Relaxed surfaces of TiGeSi (C2/c)

Miller indices refer to the conventional cell with roughly a = 4.9 Å, b = 8.5 Å, c = 5.0 Å, beta = 119.3°. A slab's termination, or an adsorbate's site, needn't be the most stable one. Unless it was free, the lattice is the bulk crystal's, which may come from another functional.

A (130) slab (8 Ge, 8 Si and 8 Ti atoms), relaxed in r2SCAN:
24
Lattice="4.9628 0 0 -1.3505 7.6685 0 0 0 22.3514" pbc="T T F"
Ge 1.059 6.327 7.266
Si 3.658 1.062 7.47
Ti -0.064 3.583 7.508
Ge 2.39 4.123 7.782
Si 1.148 1.324 7.922
Ti 3.585 6.538 8.037
Ti 2.45 0.023 9.722
Ge 3.623 2.602 9.679
Si -0.023 5.19 9.716
Ti 1.16 2.961 10.237
Si 2.421 5.48 10.212
Ge -0.037 0.44 10.293
Si 2.395 1.65 12.139
Ti 3.657 4.169 12.114
Ge -0.109 6.69 12.058
Si -0.123 1.94 12.636
Ti 2.366 7.107 12.629
Ge 1.194 4.527 12.673
Ti 1.232 0.592 14.314
Si 3.668 5.806 14.429
Ge 2.426 3.007 14.569
Ti -0.083 3.547 14.844
Si 1.158 6.068 14.882
Ge 3.758 0.802 15.086

A (130) slab with H added as an adsorbate (16 Ge, 1 H, 16 Si and 16 Ti atoms), relaxed in r2SCAN with the first 24 atoms held:
49
Lattice="3.6123 7.6685 0 -9.9257 0 0 0 0 22.3514" pbc="T T F"
Ge -3.904 6.327 6.016
Ge 1.059 6.327 6.016
Si -6.268 1.062 6.22
Si -1.305 1.062 6.22
Ti -5.026 3.583 6.258
Ti -0.064 3.583 6.258
Ge -7.535 4.123 6.532
Ge -2.572 4.123 6.532
Si -8.777 1.324 6.672
Si -3.815 1.324 6.672
Ti -6.341 6.538 6.787
Ti -1.378 6.538 6.787
Ge -6.303 2.602 8.429
Ge -1.34 2.602 8.429
Ti -7.476 0.023 8.472
Ti -2.513 0.023 8.472
Si -4.986 5.19 8.466
Si -0.023 5.19 8.466
Ge -5 0.44 9.043
Ge -0.037 0.44 9.043
Ti -3.803 2.961 8.987
Ti 1.16 2.961 8.987
Si -2.541 5.48 8.962
Si 2.421 5.48 8.962
Ti -6.276 4.167 10.847
Ge -5.067 6.699 10.811
Ge -0.125 6.687 10.815
Si -7.532 1.636 10.874
Si -2.557 1.648 10.885
Ti -1.304 4.164 10.874
Si -5.084 1.94 11.374
Si -0.104 1.933 11.409
Ge -3.774 4.499 11.354
Ge 1.188 4.514 11.397
Ti 2.361 7.111 11.364
Ti -2.61 7.119 11.489
Ti -8.626 0.558 13.118
Ti -3.69 0.581 13.059
Si -6.298 5.781 13.123
Si -1.289 5.776 13.211
Ge -2.527 3.009 13.309
Ge -7.52 3.119 13.404
Ti -5.028 3.572 13.559
Ti -0.085 3.552 13.603
Si -3.87 5.943 13.642
Si 1.157 6.074 13.644
Ge -6.075 1.068 13.715
Ge -1.169 0.791 13.825
H -4.213 7.135 14.649

A (130) slab with H added as an adsorbate (16 Ge, 1 H, 16 Si and 16 Ti atoms), relaxed in r2SCAN with the first 24 atoms held:
49
Lattice="3.6123 7.6685 0 -9.9257 0 0 0 0 22.3514" pbc="T T F"
Ge -3.904 6.327 6.016
Ge 1.059 6.327 6.016
Si -6.268 1.062 6.22
Si -1.305 1.062 6.22
Ti -5.026 3.583 6.258
Ti -0.064 3.583 6.258
Ge -7.535 4.123 6.532
Ge -2.572 4.123 6.532
Si -8.777 1.324 6.672
Si -3.815 1.324 6.672
Ti -6.341 6.538 6.787
Ti -1.378 6.538 6.787
Ge -6.303 2.602 8.429
Ge -1.34 2.602 8.429
Ti -7.476 0.023 8.472
Ti -2.513 0.023 8.472
Si -4.986 5.19 8.466
Si -0.023 5.19 8.466
Ge -5 0.44 9.043
Ge -0.037 0.44 9.043
Ti -3.803 2.961 8.987
Ti 1.16 2.961 8.987
Si -2.541 5.48 8.962
Si 2.421 5.48 8.962
Ge -5.081 6.697 10.803
Ge -0.112 6.725 10.842
Si -7.526 1.642 10.897
Si -2.567 1.639 10.865
Ti -6.268 4.168 10.86
Ti -1.293 4.193 10.851
Si -5.069 1.932 11.384
Si -0.128 1.957 11.401
Ge -3.77 4.53 11.371
Ti -2.61 7.1 11.376
Ti 2.371 7.113 11.39
Ge 1.206 4.535 11.463
Ti -8.706 0.562 13.054
Ti -3.78 0.673 13.196
Ge -7.45 2.963 13.213
Ge -2.456 3.094 13.175
Si -6.313 5.791 13.203
Si -1.26 5.821 13.223
Ti -4.969 3.492 13.592
Ti -0.048 3.551 13.621
Si -3.92 5.908 13.615
Si 1.164 6.088 13.663
Ge -1.196 0.815 13.847
Ge -6.222 0.234 14.093
H -4.456 1.908 14.438

A (130) slab with N added as an adsorbate (16 Ge, 1 N, 16 Si and 16 Ti atoms), relaxed in r2SCAN with the first 24 atoms held:
49
Lattice="3.6123 7.6685 0 -9.9257 0 0 0 0 22.3514" pbc="T T F"
Ge -3.904 6.327 6.016
Ge 1.059 6.327 6.016
Si -6.268 1.062 6.22
Si -1.305 1.062 6.22
Ti -5.026 3.583 6.258
Ti -0.064 3.583 6.258
Ge -7.535 4.123 6.532
Ge -2.572 4.123 6.532
Si -8.777 1.324 6.672
Si -3.815 1.324 6.672
Ti -6.341 6.538 6.787
Ti -1.378 6.538 6.787
Ge -6.303 2.602 8.429
Ge -1.34 2.602 8.429
Ti -7.476 0.023 8.472
Ti -2.513 0.023 8.472
Si -4.986 5.19 8.466
Si -0.023 5.19 8.466
Ge -5 0.44 9.043
Ge -0.037 0.44 9.043
Ti -3.803 2.961 8.987
Ti 1.16 2.961 8.987
Si -2.541 5.48 8.962
Si 2.421 5.48 8.962
Ti -1.296 4.168 10.845
Ge -5.055 6.695 10.837
Ge -0.099 6.687 10.77
Si -7.532 1.655 10.9
Si -2.556 1.67 10.884
Ti -6.278 4.159 10.872
Ge -3.756 4.496 11.347
Si -5.078 1.947 11.377
Si -0.102 1.939 11.379
Ge 1.183 4.529 11.438
Ti -2.582 7.133 11.412
Ti 2.36 7.131 11.398
Ti -3.721 0.575 13.031
Ti -8.7 0.567 13.089
Si -6.448 5.69 13.113
Si -1.246 5.729 13.177
Ge -7.507 3 13.424
Ge -2.547 3.017 13.357
Ti -0.07 3.503 13.586
Ti -5.024 3.644 13.576
Si 1.138 6.124 13.749
Ge -1.232 0.846 13.827
Si -3.431 6.33 13.809
Ge -6.094 0.937 13.948
N -5.007 5.636 14.126

A (130) slab with N added as an adsorbate (16 Ge, 1 N, 16 Si and 16 Ti atoms), relaxed in r2SCAN with the first 24 atoms held:
49
Lattice="3.6123 7.6685 0 -9.9257 0 0 0 0 22.3514" pbc="T T F"
Ge -3.904 6.327 6.016
Ge 1.059 6.327 6.016
Si -6.268 1.062 6.22
Si -1.305 1.062 6.22
Ti -5.026 3.583 6.258
Ti -0.064 3.583 6.258
Ge -7.535 4.123 6.532
Ge -2.572 4.123 6.532
Si -8.777 1.324 6.672
Si -3.815 1.324 6.672
Ti -6.341 6.538 6.787
Ti -1.378 6.538 6.787
Ge -6.303 2.602 8.429
Ge -1.34 2.602 8.429
Ti -7.476 0.023 8.472
Ti -2.513 0.023 8.472
Si -4.986 5.19 8.466
Si -0.023 5.19 8.466
Ge -5 0.44 9.043
Ge -0.037 0.44 9.043
Ti -3.803 2.961 8.987
Ti 1.16 2.961 8.987
Si -2.541 5.48 8.962
Si 2.421 5.48 8.962
Ti -1.306 4.173 10.842
Ge -5.078 6.722 10.842
Ge -0.102 6.696 10.799
Si -7.499 1.646 10.851
Si -2.543 1.657 10.894
Ti -6.251 4.178 10.85
Si -0.076 1.953 11.331
Si -5.062 1.952 11.403
Ge -3.764 4.545 11.412
Ge 1.19 4.545 11.406
Ti -2.579 7.101 11.384
Ti 2.359 7.115 11.462
Ti -3.723 0.555 13.055
Ge -7.403 3.059 13.106
Ti -8.747 0.693 13.222
Ge -2.537 3.076 13.234
Si -6.269 5.756 13.22
Si -1.314 5.805 13.231
Ti -5.018 3.576 13.634
Si -3.775 6.068 13.64
Ti 0.001 3.36 13.687
Si 1.107 5.922 13.71
Ge -6.12 0.763 13.869
Ge -1.422 0.731 13.971
N 0.117 1.613 14.547

A (130) slab (16 Ge, 16 Si and 16 Ti atoms), relaxed in r2SCAN with the first 24 atoms held:
48
Lattice="3.6123 7.6685 0 -9.9257 0 0 0 0 22.3514" pbc="T T F"
Ge -3.904 6.327 6.016
Ge 1.059 6.327 6.016
Si -6.268 1.062 6.22
Si -1.305 1.062 6.22
Ti -5.026 3.583 6.258
Ti -0.064 3.583 6.258
Ge -7.535 4.123 6.532
Ge -2.572 4.123 6.532
Si -8.777 1.324 6.672
Si -3.815 1.324 6.672
Ti -6.341 6.538 6.787
Ti -1.378 6.538 6.787
Ge -6.303 2.602 8.429
Ge -1.34 2.602 8.429
Ti -7.476 0.023 8.472
Ti -2.513 0.023 8.472
Si -4.986 5.19 8.466
Si -0.023 5.19 8.466
Ge -5 0.44 9.043
Ge -0.037 0.44 9.043
Ti -3.803 2.961 8.987
Ti 1.16 2.961 8.987
Si -2.541 5.48 8.962
Si 2.421 5.48 8.962
Ge -5.071 6.692 10.81
Ge -0.107 6.694 10.81
Si -7.534 1.649 10.888
Si -2.571 1.651 10.889
Ti -6.268 4.173 10.867
Ti -1.305 4.176 10.868
Si -5.089 1.943 11.389
Si -0.128 1.945 11.394
Ge -3.767 4.527 11.43
Ge 1.196 4.531 11.434
Ti -2.598 7.11 11.376
Ti 2.365 7.111 11.383
Ti -8.698 0.593 13.068
Ti -3.735 0.597 13.068
Si -6.256 5.807 13.176
Si -1.292 5.817 13.183
Ge -7.5 3.009 13.336
Ge -2.537 3.013 13.347
Ti -5.047 3.546 13.597
Ti -0.083 3.549 13.599
Si -3.808 6.069 13.642
Si 1.152 6.071 13.644
Ge -6.173 0.793 13.842
Ge -1.211 0.801 13.847
